Relaxed structures: P4/nmm WO3(001) on Fm-3m Na2O(110)

3 cells of WO3(001) on 4 of Na2O(110), with [110] along [1-10]; the film is strained by +3.0% and −2.9% in the plane and −0.4% along its normal. The learned potential PET-MAD placed the film on the substrate, for up to three pairs of terminations. DFT then relaxed up to 6 Å on each side of the interface, with the rest of the substrate held and the rest of the film rigid, and the same atoms of each slab alone.

The interface (80 Na, 148 O and 36 W atoms), relaxed in r2SCAN+rVV10:
264
Lattice="-7.723 0 0 -3.8615 -10.922 0 0 0 57.6" pbc="T T F"
Na -7.72 -9.458 7.099
Na -3.859 -9.458 7.099
Na -7.721 -6.932 7.102
Na -3.86 -6.932 7.102
Na -7.72 -3.997 7.099
Na -3.859 -3.997 7.099
Na -7.721 -1.471 7.102
Na -3.86 -1.471 7.102
O -9.652 -8.193 7.254
O -5.791 -8.193 7.254
O -5.79 -2.732 7.254
O -1.929 -2.732 7.254
O -7.723 -5.462 8.99
O -3.861 -5.462 8.99
O -3.861 -0.001 8.99
O 0 -0.001 8.99
Na -9.653 -9.562 9.075
Na -5.791 -9.562 9.075
Na -9.654 -6.824 9.074
Na -5.792 -6.824 9.074
Na -5.791 -4.101 9.075
Na -1.93 -4.101 9.075
Na -5.792 -1.363 9.074
Na -1.931 -1.363 9.074
Na -7.723 -9.555 10.985
Na -3.861 -9.555 10.985
O -9.652 -8.192 11.003
O -5.791 -8.192 11.003
Na -7.723 -6.829 10.985
Na -3.862 -6.829 10.985
Na -7.723 -4.093 10.985
Na -3.861 -4.093 10.985
O -5.791 -2.731 11.003
O -1.929 -2.731 11.003
Na -7.723 -1.368 10.985
Na -3.862 -1.368 10.985
Na -9.654 -9.557 12.905
Na -5.792 -9.557 12.905
Na -9.654 -6.826 12.905
Na -5.792 -6.826 12.905
O -7.723 -5.461 12.905
O -3.862 -5.461 12.905
Na -5.792 -4.096 12.905
Na -1.931 -4.096 12.905
Na -5.792 -1.365 12.905
Na -1.931 -1.365 12.905
O -3.861 0 12.905
O 0 0 12.905
Na -7.723 -9.557 14.835
Na -3.861 -9.557 14.835
O -9.654 -8.192 14.835
O -5.792 -8.192 14.835
Na -7.723 -6.826 14.835
Na -3.861 -6.826 14.835
Na -7.723 -4.096 14.835
Na -3.862 -4.096 14.835
O -5.792 -2.731 14.835
O -1.931 -2.731 14.835
Na -7.723 -1.365 14.835
Na -3.861 -1.365 14.835
Na -9.654 -9.557 16.766
Na -5.792 -9.557 16.766
Na -9.654 -6.826 16.766
Na -5.792 -6.826 16.766
O -7.723 -5.461 16.766
O -3.862 -5.461 16.766
Na -5.792 -4.096 16.766
Na -1.931 -4.096 16.766
Na -5.792 -1.365 16.766
Na -1.931 -1.365 16.766
O -3.862 0 16.766
O 0 0 16.766
Na -7.723 -9.557 18.697
Na -3.861 -9.557 18.697
O -9.654 -8.192 18.697
O -5.792 -8.192 18.697
Na -7.723 -6.826 18.697
Na -3.861 -6.826 18.697
Na -7.723 -4.096 18.697
Na -3.862 -4.096 18.697
O -5.792 -2.731 18.697
O -1.931 -2.731 18.697
Na -7.723 -1.365 18.697
Na -3.861 -1.365 18.697
O -3.862 -10.921 20.603
Na -9.654 -9.559 20.634
Na -5.793 -9.557 20.647
O -7.72 -5.462 20.623
O -3.861 -5.462 20.624
Na -5.793 -1.363 20.641
Na -1.931 -1.361 20.631
O -3.862 0 20.603
Na -9.652 -6.821 20.66
Na -5.791 -6.821 20.671
Na -5.791 -4.103 20.662
Na -1.929 -4.102 20.65
Na -7.734 -9.533 22.54
Na -3.854 -9.524 22.538
Na -7.731 -1.387 22.53
Na -3.858 -1.395 22.53
O -9.651 -8.197 22.612
Na -7.732 -6.84 22.606
Na -3.843 -6.84 22.606
Na -7.736 -4.086 22.584
Na -3.84 -4.088 22.584
O -5.793 -2.74 22.642
O -1.928 -2.726 22.602
O -5.793 -8.182 22.657
O -3.863 -10.909 24.289
O -3.87 -0.011 24.291
O -7.764 -5.455 24.367
O -3.792 -5.457 24.365
Na -5.805 -9.664 24.525
Na -5.805 -1.253 24.507
Na -1.933 -1.267 24.51
Na -9.654 -9.645 24.551
Na -5.783 -4.198 24.627
Na -9.634 -6.799 24.73
Na -5.783 -6.675 24.703
Na -1.915 -4.128 24.667
O -9.448 -8.751 26.601
O -1.73 -1.921 26.629
O -5.77 -5.32 26.66
O -9.484 -10.854 28.332
O -5.631 -10.704 28.319
W -9.335 -8.957 28.309
W -1.617 -1.684 28.327
W -5.827 -5.322 28.37
O -5.65 -7.223 28.494
O -5.658 -3.422 28.498
O -7.52 -8.98 28.599
O -9.484 -7.096 28.612
O -7.519 -1.641 28.61
O -3.679 -8.978 28.692
O -7.643 -5.328 28.673
O -3.735 -5.315 28.68
O -1.751 -3.543 28.657
O -3.683 -1.669 28.7
W -5.48 -8.985 29.002
W -5.487 -1.658 29.006
W -1.95 -5.323 29.07
O -9.457 -9.001 30.588
O -5.645 -5.322 30.602
O -1.737 -1.633 30.592
O -5.593 -9.028 30.73
O -5.596 -1.621 30.733
O -9.58 -5.339 30.796
W -9.348 -8.965 32.345
W -1.625 -1.678 32.349
W -5.488 -5.322 32.36
O -9.614 -10.784 32.64
O -5.765 -10.784 32.641
O -7.598 -8.959 32.608
O -9.627 -7.143 32.641
O -5.752 -7.143 32.64
O -3.736 -5.318 32.608
O -5.765 -3.502 32.641
O -1.891 -3.503 32.64
O -7.598 -1.677 32.608
O -3.734 -8.968 32.677
O -7.595 -5.327 32.677
O -3.733 -1.687 32.677
W -5.484 -8.964 32.897
W -9.345 -5.324 32.897
W -5.484 -1.683 32.897
O -9.484 -8.963 34.53
O -5.623 -5.322 34.53
O -1.761 -1.681 34.53
O -5.623 -8.963 34.656
O -9.484 -5.323 34.656
O -5.623 -1.682 34.656
W -9.347 -8.963 36.289
W -5.486 -5.323 36.289
W -1.624 -1.682 36.289
O -9.614 -10.784 36.546
O -5.765 -10.784 36.547
O -7.598 -8.959 36.514
O -9.627 -7.143 36.547
O -5.752 -7.143 36.546
O -3.736 -5.318 36.514
O -5.765 -3.502 36.547
O -1.891 -3.503 36.546
O -7.598 -1.677 36.514
O -3.734 -8.968 36.583
O -7.595 -5.327 36.583
O -3.733 -1.687 36.583
W -5.484 -8.964 36.803
W -9.345 -5.324 36.803
W -5.484 -1.683 36.803
O -9.484 -8.963 38.436
O -5.623 -5.322 38.436
O -1.761 -1.681 38.436
O -5.623 -8.963 38.562
O -9.484 -5.323 38.562
O -5.623 -1.682 38.562
W -9.347 -8.963 40.194
W -5.486 -5.323 40.194
W -1.624 -1.682 40.194
O -7.598 -8.959 40.42
O -3.736 -5.318 40.42
O -7.598 -1.677 40.42
O -9.614 -10.784 40.452
O -5.765 -10.784 40.453
O -3.734 -8.968 40.489
O -9.627 -7.143 40.453
O -5.752 -7.143 40.452
O -7.595 -5.327 40.489
O -5.765 -3.502 40.453
O -1.891 -3.503 40.452
O -3.733 -1.687 40.489
W -5.484 -8.964 40.709
W -9.345 -5.324 40.709
W -5.484 -1.683 40.709
O -9.484 -8.963 42.342
O -5.623 -5.322 42.342
O -1.761 -1.681 42.342
O -5.623 -8.963 42.468
O -9.484 -5.323 42.468
O -5.623 -1.682 42.468
W -9.347 -8.963 44.1
W -5.486 -5.323 44.1
W -1.624 -1.682 44.1
O -7.598 -8.959 44.326
O -3.736 -5.318 44.326
O -7.598 -1.677 44.326
O -9.614 -10.784 44.358
O -5.765 -10.784 44.359
O -3.734 -8.968 44.395
O -9.627 -7.143 44.359
O -5.752 -7.143 44.358
O -7.595 -5.327 44.395
O -5.765 -3.502 44.359
O -1.891 -3.503 44.358
O -3.733 -1.687 44.395
W -5.484 -8.964 44.615
W -9.345 -5.324 44.615
W -5.484 -1.683 44.615
O -9.491 -8.968 46.248
O -5.629 -5.327 46.248
O -1.768 -1.687 46.248
O -5.631 -8.959 46.371
O -9.493 -5.318 46.371
O -5.631 -1.677 46.371
W -9.391 -8.963 47.97
W -5.53 -5.322 47.97
W -1.668 -1.681 47.97
O -7.643 -8.946 48.319
O -3.781 -5.306 48.319
O -7.643 -1.665 48.319
O -3.727 -8.977 48.388
O -7.588 -5.336 48.388
O -3.727 -1.696 48.388
O -5.772 -10.842 48.471
O -9.603 -10.724 48.482
O -9.633 -7.202 48.471
O -5.741 -7.083 48.482
O -5.772 -3.561 48.471
O -1.88 -3.442 48.482
W -5.509 -8.965 48.681
W -9.37 -5.324 48.681
W -5.509 -1.684 48.681
O -5.598 -8.969 50.369
O -9.46 -5.328 50.369
O -5.598 -1.688 50.369

The strained slab of P4/nmm WO3(001) alone (108 O and 36 W atoms), relaxed in r2SCAN+rVV10:
144
Lattice="-7.723 0 0 -3.8615 -10.922 0 0 0 38.4" pbc="T T F"
O -9.396 -8.969 7.365
O -5.803 -5.325 7.379
O -1.671 -1.701 7.362
W -9.288 -8.974 9.049
W -1.564 -1.697 9.046
W -5.909 -5.316 9.063
O -9.631 -10.841 9.273
O -5.578 -10.73 9.259
O -7.503 -9.061 9.332
O -5.773 -7.207 9.281
O -9.422 -7.083 9.267
O -1.892 -3.562 9.277
O -5.579 -3.449 9.274
O -7.501 -1.774 9.328
O -3.693 -8.868 9.427
O -3.777 -5.423 9.438
O -7.692 -5.231 9.354
O -3.694 -1.593 9.425
W -5.448 -8.958 9.761
W -2.022 -5.336 9.77
W -5.448 -1.673 9.76
O -9.459 -8.965 11.348
O -1.735 -1.683 11.347
O -5.664 -5.322 11.356
O -5.569 -8.972 11.487
O -9.593 -5.332 11.495
O -5.569 -1.682 11.487
W -9.35 -8.965 13.1
W -5.492 -5.324 13.104
W -1.627 -1.684 13.099
O -9.616 -10.786 13.39
O -5.767 -10.786 13.392
O -7.6 -8.961 13.359
O -3.736 -8.971 13.427
O -9.629 -7.145 13.392
O -5.754 -7.146 13.39
O -7.597 -5.33 13.427
O -3.739 -5.321 13.359
O -5.767 -3.505 13.392
O -1.893 -3.505 13.39
O -7.6 -1.68 13.359
O -3.736 -1.689 13.427
W -5.486 -8.967 13.647
W -9.348 -5.326 13.647
W -5.486 -1.686 13.647
O -9.486 -8.965 15.28
O -5.625 -5.324 15.28
O -1.763 -1.684 15.28
O -5.625 -8.966 15.406
O -9.486 -5.325 15.406
O -5.625 -1.684 15.406
W -9.349 -8.966 17.039
W -5.487 -5.325 17.039
W -1.626 -1.685 17.039
O -9.616 -10.786 17.296
O -5.767 -10.786 17.297
O -7.6 -8.961 17.264
O -3.736 -8.971 17.333
O -9.629 -7.145 17.297
O -5.754 -7.146 17.296
O -7.597 -5.33 17.333
O -3.739 -5.321 17.264
O -5.767 -3.505 17.297
O -1.893 -3.505 17.296
O -7.6 -1.68 17.264
O -3.736 -1.689 17.333
W -5.486 -8.967 17.553
W -9.348 -5.326 17.553
W -5.486 -1.686 17.553
O -9.486 -8.965 19.186
O -5.625 -5.324 19.186
O -1.763 -1.684 19.186
O -5.625 -8.966 19.312
O -9.486 -5.325 19.312
O -5.625 -1.684 19.312
W -9.349 -8.966 20.945
W -5.487 -5.325 20.945
W -1.626 -1.685 20.945
O -9.616 -10.786 21.202
O -5.767 -10.786 21.203
O -7.6 -8.961 21.17
O -3.736 -8.971 21.239
O -9.629 -7.145 21.203
O -5.754 -7.146 21.202
O -7.597 -5.33 21.239
O -3.739 -5.321 21.17
O -5.767 -3.505 21.203
O -1.893 -3.505 21.202
O -7.6 -1.68 21.17
O -3.736 -1.689 21.239
W -5.486 -8.967 21.459
W -9.348 -5.326 21.459
W -5.486 -1.686 21.459
O -9.486 -8.965 23.092
O -5.625 -5.324 23.092
O -1.763 -1.684 23.092
O -5.625 -8.966 23.218
O -9.486 -5.325 23.218
O -5.625 -1.684 23.218
W -9.349 -8.966 24.85
W -5.487 -5.325 24.85
W -1.626 -1.685 24.85
O -9.616 -10.786 25.108
O -5.767 -10.786 25.109
O -7.6 -8.961 25.076
O -3.736 -8.971 25.145
O -9.629 -7.145 25.109
O -5.754 -7.146 25.108
O -7.597 -5.33 25.145
O -3.739 -5.321 25.076
O -5.767 -3.505 25.109
O -1.893 -3.505 25.108
O -7.6 -1.68 25.076
O -3.736 -1.689 25.145
W -5.486 -8.967 25.365
W -9.348 -5.326 25.365
W -5.486 -1.686 25.365
O -9.492 -8.97 26.998
O -5.631 -5.33 26.998
O -1.77 -1.689 26.998
O -5.633 -8.961 27.121
O -9.495 -5.321 27.121
O -5.633 -1.68 27.121
W -9.393 -8.965 28.721
W -5.532 -5.325 28.721
W -1.67 -1.684 28.721
O -3.729 -8.979 29.139
O -7.645 -8.949 29.069
O -7.59 -5.339 29.139
O -3.784 -5.308 29.069
O -7.645 -1.667 29.069
O -3.729 -1.698 29.139
O -5.774 -10.845 29.221
O -9.605 -10.726 29.232
O -9.635 -7.204 29.221
O -5.743 -7.085 29.232
O -5.774 -3.564 29.221
O -1.882 -3.445 29.232
W -5.511 -8.967 29.431
W -9.372 -5.327 29.431
W -5.511 -1.686 29.431
O -5.6 -8.972 31.119
O -9.462 -5.331 31.119
O -5.6 -1.69 31.119
